Relaxed point defects in C (R-3m)

Each is one defect in a periodic cell, named by the atoms that it adds and removes. Nearby atoms may have rearranged, and its site needn't be the most stable one. Unless it was free, the lattice is the bulk crystal's, which may come from another functional.

Cr in place of one C atom (C59Cr, charge -2, atomic moments summing to 1.9 μB), loosely relaxed in r2SCAN+rVV10:
60
Lattice="-4.5752 -7.9244 0 -9.1504 0 0 -4.5752 -2.6415 -8.1698" pbc="T T T"
C -9.869 -6.482 -7.167
C -8.43 -6.504 -7.177
C -10.612 -5.283 -7.212
C -7.737 -5.299 -7.177
C -8.474 -4.064 -7.174
C -9.884 -4.018 -7.217
C -11.89 -5.189 -6.555
C -10.604 -2.958 -6.56
C -10.307 -7.591 -6.386
C -7.959 -7.616 -6.413
C -6.538 -5.151 -6.412
Cr -12.572 -3.312 -6.42
C -7.73 -3.124 -6.397
C -9.127 -8.321 -5.897
C -6.507 -3.783 -5.909
C -12.178 -6.226 -5.658
C -9.853 -2.179 -5.672
C -6.804 -7.45 -5.64
C -11.443 -7.429 -5.609
C -6.108 -6.232 -5.635
C -8.439 -2.221 -5.619
C -9.125 -8.929 -4.664
C -5.983 -3.483 -4.671
C -12.375 -3.426 -4.592
C -12.911 -6.041 -4.354
C -5.355 -6.037 -4.351
C -7.888 -1.665 -4.351
C -10.378 -1.639 -4.36
C -11.654 -8.184 -4.342
C -6.595 -8.196 -4.348
C -10.368 -8.938 -3.791
C -7.883 -8.938 -3.787
C -5.363 -4.557 -3.793
C -12.899 -4.549 -3.761
C -11.668 -2.403 -3.765
C -6.592 -2.404 -3.8
C -12.253 -7.096 -3.481
C -5.994 -7.105 -3.489
C -9.132 -1.692 -3.492
C -9.824 -8.384 -2.515
C -8.418 -8.383 -2.511
C -12.153 -4.362 -2.482
C -6.11 -4.369 -2.524
C -11.452 -3.138 -2.478
C -6.801 -3.15 -2.521
C -6.505 -6.813 -2.262
C -9.13 -2.284 -2.262
C -11.741 -6.803 -2.249
C -7.951 -2.989 -1.755
C -10.54 -7.471 -1.743
C -7.697 -7.478 -1.733
C -11.718 -5.442 -1.717
C -6.531 -5.446 -1.745
C -10.298 -2.976 -1.716
C -8.397 -4.078 -0.95
C -9.815 -6.537 -0.943
C -8.417 -6.541 -0.937
C -10.534 -5.289 -0.936
C -7.697 -5.289 -0.943
C -9.838 -4.077 -0.937

Cr in place of one C atom (C59Cr, charge -1, atomic moments summing to 2.4 μB), loosely relaxed in r2SCAN+rVV10:
60
Lattice="-4.5752 -7.9244 0 -9.1504 0 0 -4.5752 -2.6415 -8.1698" pbc="T T T"
C -9.865 -6.486 -7.166
C -8.425 -6.506 -7.173
C -10.607 -5.287 -7.211
C -7.731 -5.301 -7.172
C -8.468 -4.066 -7.169
C -9.878 -4.02 -7.213
C -11.885 -5.195 -6.559
C -10.596 -2.96 -6.56
Cr -12.562 -3.32 -6.453
C -10.305 -7.594 -6.384
C -7.954 -7.617 -6.409
C -6.534 -5.153 -6.405
C -7.729 -3.127 -6.388
C -9.124 -8.327 -5.895
C -6.501 -3.783 -5.902
C -12.18 -6.227 -5.666
C -9.852 -2.177 -5.676
C -6.801 -7.454 -5.639
C -11.444 -7.435 -5.616
C -6.103 -6.235 -5.633
C -8.435 -2.218 -5.62
C -9.121 -8.926 -4.659
C -5.986 -3.493 -4.66
C -12.431 -3.391 -4.602
C -12.902 -6.036 -4.357
C -10.38 -1.643 -4.363
C -11.647 -8.182 -4.344
C -6.595 -8.192 -4.345
C -5.359 -6.042 -4.345
C -7.89 -1.668 -4.347
C -10.363 -8.941 -3.789
C -7.879 -8.933 -3.779
C -5.366 -4.565 -3.779
C -12.914 -4.539 -3.763
C -11.683 -2.392 -3.765
C -6.591 -2.408 -3.796
C -12.215 -7.074 -3.498
C -6.021 -7.089 -3.489
C -9.134 -1.723 -3.5
C -9.825 -8.383 -2.513
C -8.416 -8.381 -2.506
C -12.153 -4.365 -2.497
C -6.11 -4.371 -2.513
C -11.451 -3.138 -2.493
C -6.804 -3.148 -2.516
C -11.738 -6.8 -2.259
C -6.504 -6.814 -2.255
C -9.132 -2.284 -2.266
C -7.95 -2.992 -1.753
C -10.534 -7.473 -1.744
C -7.706 -7.477 -1.729
C -11.715 -5.434 -1.727
C -6.535 -5.44 -1.737
C -10.304 -2.984 -1.728
C -9.819 -6.54 -0.94
C -8.419 -6.542 -0.93
C -10.539 -5.288 -0.939
C -7.697 -5.287 -0.936
C -9.842 -4.076 -0.94
C -8.398 -4.075 -0.945

Cr in place of one C atom (C59Cr, charge +1, atomic moments summing to 1.3 μB), loosely relaxed in r2SCAN+rVV10:
60
Lattice="-4.5752 -7.9244 0 -9.1504 0 0 -4.5752 -2.6415 -8.1698" pbc="T T T"
C -9.876 -6.5 -7.262
C -8.419 -6.499 -7.237
C -10.57 -5.276 -7.238
C -7.726 -5.283 -7.221
C -9.851 -4.024 -7.234
C -8.452 -4.032 -7.22
C -10.334 -7.585 -6.45
C -7.97 -7.589 -6.434
C -11.743 -5.13 -6.438
C -6.576 -5.141 -6.389
C -10.57 -3.083 -6.439
C -7.758 -3.108 -6.394
C -9.152 -8.28 -5.924
C -11.765 -3.756 -5.923
C -6.593 -3.789 -5.839
C -11.482 -7.436 -5.687
C -6.822 -7.443 -5.657
C -12.189 -6.206 -5.688
C -9.878 -2.163 -5.665
C -6.118 -6.227 -5.647
C -8.464 -2.187 -5.642
C -9.16 -8.847 -4.69
C -12.227 -3.491 -4.682
C -6.13 -3.536 -4.579
C -11.686 -8.172 -4.401
C -6.629 -8.171 -4.36
C -12.922 -6.027 -4.397
C -5.379 -6.029 -4.364
C -10.405 -1.619 -4.37
C -7.925 -1.639 -4.361
C -10.401 -8.915 -3.851
C -12.917 -4.528 -3.87
C -5.34 -4.547 -3.875
C -7.92 -8.932 -3.828
C -11.693 -2.376 -3.822
C -6.639 -2.372 -3.768
C -12.235 -7.056 -3.553
C -6.066 -7.061 -3.488
C -9.162 -1.721 -3.521
C -9.88 -8.371 -2.563
C -8.465 -8.39 -2.543
C -12.278 -4.318 -2.486
C -11.504 -3.111 -2.521
C -6.746 -2.958 -2.385
C -11.785 -6.792 -2.304
C -9.163 -2.327 -2.305
C -6.55 -6.804 -2.241
Cr -5.262 -4.127 -1.917
C -10.595 -7.478 -1.782
C -7.775 -7.483 -1.768
C -11.77 -5.432 -1.769
C -10.341 -3.008 -1.787
C -7.972 -2.978 -1.759
C -6.469 -5.518 -1.56
C -9.89 -6.551 -0.978
C -8.492 -6.55 -0.97
C -10.6 -5.298 -0.974
C -9.87 -4.098 -0.987
C -7.734 -5.324 -0.914
C -8.432 -4.091 -0.945
